Relaxed structures from a DFT study of the aqueous equilibrium [In(C2O4)2(H2O)2]⁻ + C2O4²⁻ ⇌ [In(C2O4)3]³⁻ + 2 H2O; ligand, in any protonation state: oxalate

They can include metastable forms and fragments. Learned potentials proposed many of the starting structures.

A dissolved species (6 C, 1 In and 12 O atoms, charge -3, singlet), relaxed in B3LYP-D4 in a continuum of water:
19
pbc="F F F"
In -0.004 -0.007 -0.006
O 1.353 -1.007 -1.391
C 0.821 -1.882 -2.165
O 1.426 -2.539 -3.015
C -0.726 -2.108 -1.987
O -1.3 -1.383 -1.096
O -1.293 -2.945 -2.693
O 1.461 1.526 0.514
C 1.324 2.656 -0.078
O 2.046 3.64 0.096
C 0.133 2.757 -1.102
O -0.588 1.702 -1.23
O -0.042 3.814 -1.712
O 0.58 -1.276 1.67
C -0.164 -1.204 2.714
O 0.01 -1.843 3.754
C -1.385 -0.215 2.622
O -1.518 0.41 1.508
O -2.131 -0.095 3.596

A dissolved species (6 C, 2 H, 1 In and 13 O atoms, charge -3, singlet), relaxed in B3LYP-D4 in a continuum of water:
22
pbc="F F F"
In 0.033 -0.016 0.039
O 0.337 -1.84 1.21
C 0.389 -1.738 2.487
O 0.55 -2.683 3.265
C 0.231 -0.285 3.063
O 0.057 0.633 2.196
O 0.283 -0.123 4.289
O -2.044 0.76 0.364
C -2.994 0.215 -0.291
O -4.185 0.546 -0.241
C -2.573 -0.976 -1.222
O -1.325 -1.253 -1.226
O -3.438 -1.565 -1.879
O 0.103 1.581 -1.473
C 1.193 2.244 -1.587
O 1.391 3.151 -2.401
C 2.343 1.84 -0.596
O 2.067 0.889 0.211
O 3.419 2.447 -0.65
O 1.39 -1.307 -1.461
H 1.981 -0.768 -2.011
H 0.793 -1.752 -2.085

A dissolved species (6 C, 2 H, 1 In and 13 O atoms, charge -3, singlet), relaxed in B3LYP-D4 in a continuum of water:
22
pbc="F F F"
In 0.027 0.074 -0.047
O -0.2 -1.881 0.952
C 0.258 -2.007 2.141
O 0.185 -3.033 2.826
C 0.963 -0.736 2.738
O 1 0.284 1.975
O 1.431 -0.798 3.883
O -2.005 -0.335 -0.887
C -2.995 0.291 -0.382
O -4.177 0.169 -0.729
C -2.641 1.293 0.773
O -1.403 1.362 1.082
O -3.549 1.942 1.307
O 0.497 -1.124 -1.866
C 1.684 -1.066 -2.334
O 2.092 -1.672 -3.332
C 2.672 -0.135 -1.548
O 2.181 0.446 -0.522
O 3.837 -0.018 -1.948
O -0.055 1.944 -1.436
H -0.625 2.652 -1.091
H 0.822 2.347 -1.552

A dissolved species with 12 outer waters (6 C, 24 H, 1 In and 24 O atoms, charge -3, singlet), relaxed in B3LYP-D4 in a continuum of water:
55
pbc="F F F"
In -0.305 0.192 -0.012
O -2.384 -0.086 -0.618
C -2.594 -0.236 -1.872
O -3.701 -0.327 -2.408
C -1.308 -0.302 -2.768
O -0.193 -0.139 -2.17
O -1.436 -0.5 -3.984
O -0.051 -1.842 0.715
C 1.149 -2.182 1.005
O 1.489 -3.268 1.48
C 2.254 -1.108 0.71
O 1.851 0.019 0.271
O 3.442 -1.404 0.908
O -0.258 2.372 -0.205
C -0.577 3.026 0.842
O -0.636 4.262 0.912
C -0.904 2.175 2.117
O -0.905 0.908 1.956
O -1.126 2.755 3.186
O -3.648 -0.77 -5.654
H -2.918 -0.672 -5.004
H -3.2 -0.893 -6.504
O 3.473 -5.667 -0.922
H 3.923 -6.513 -0.774
H 3.918 -5.033 -0.306
O -1.213 6.053 2.951
H -1.032 5.337 2.301
H -1.432 5.584 3.769
O 0.862 -5.663 0.11
H 1.76 -5.729 -0.287
H 0.92 -4.85 0.65
O 5.384 0.535 0.475
H 4.688 -0.147 0.624
H 6.213 0.091 0.706
O -5.985 0.48 -1.044
H -5.195 0.159 -1.541
H -6.416 1.107 -1.644
O -0.017 5.721 -1.374
H -0.237 5.202 -0.566
H -0.106 6.646 -1.101
O 1.528 -0.393 3.784
H 2.104 -0.838 4.421
H 0.872 0.094 4.335
O 4.641 -3.89 0.824
H 5.537 -3.643 0.552
H 4.152 -3.036 0.886
O -4.183 1.579 0.846
H -4.941 1.321 0.279
H -3.458 1.047 0.463
O 0.844 -0.572 -5.573
H 0.042 -0.547 -5.003
H 0.5 -0.672 -6.473
O -0.41 1.022 5.229
H -0.039 1.566 5.941
H -0.734 1.668 4.558

A dissolved species with 12 outer waters (6 C, 26 H, 1 In and 25 O atoms, charge -3, singlet), relaxed in B3LYP-D4 in a continuum of water:
58
pbc="F F F"
In 0.006 0.208 0.022
O 0.018 -1.754 1.037
C -0.091 -1.782 2.307
O -0.063 -2.812 2.998
C -0.271 -0.392 3.001
O -0.264 0.612 2.225
O -0.403 -0.361 4.235
O -2.198 0.668 0.201
C -2.983 0.161 -0.661
O -4.216 0.299 -0.692
C -2.291 -0.708 -1.759
O -1.032 -0.803 -1.667
O -2.975 -1.253 -2.647
O 0.067 2.087 -1.147
C 1.145 2.761 -1.108
O 1.349 3.815 -1.733
C 2.275 2.182 -0.193
O 1.909 1.269 0.605
O 3.437 2.607 -0.318
O 1.622 -0.701 -1.292
H 2.578 -0.629 -1.061
H 1.459 -1.567 -1.756
O -1.116 -2.647 -4.231
H -1.518 -3.49 -4.492
H -1.809 -2.189 -3.698
O -5.344 1.781 1.346
H -6.297 1.735 1.182
H -4.939 1.254 0.616
O -0.172 -3.313 5.731
H -0.067 -4.276 5.718
H -0.147 -3.053 4.783
O 1.111 -3.043 -2.547
H 0.358 -2.892 -3.164
H 0.703 -3.54 -1.798
O -5.679 -1.148 -3.237
H -4.731 -1.145 -2.971
H -5.696 -1.646 -4.068
O 0.67 -5.294 1.99
H 1.634 -5.355 2.075
H 0.439 -4.41 2.362
O 2.924 6.047 -1.028
H 3.551 5.734 -0.343
H 2.421 5.24 -1.268
O -0.632 2.127 5.409
H -0.594 1.947 6.359
H -0.551 1.239 4.984
O 4.284 -0.242 -0.686
H 4.86 -0.353 -1.459
H 4.26 0.722 -0.531
O -0.719 4.768 -3.316
H -0.369 5.583 -3.704
H 0.015 4.427 -2.752
O -0.231 -4.108 -0.4
H -0.214 -3.246 0.072
H 0.135 -4.719 0.274
O 4.589 4.81 0.927
H 5.534 4.823 0.712
H 4.259 3.963 0.557
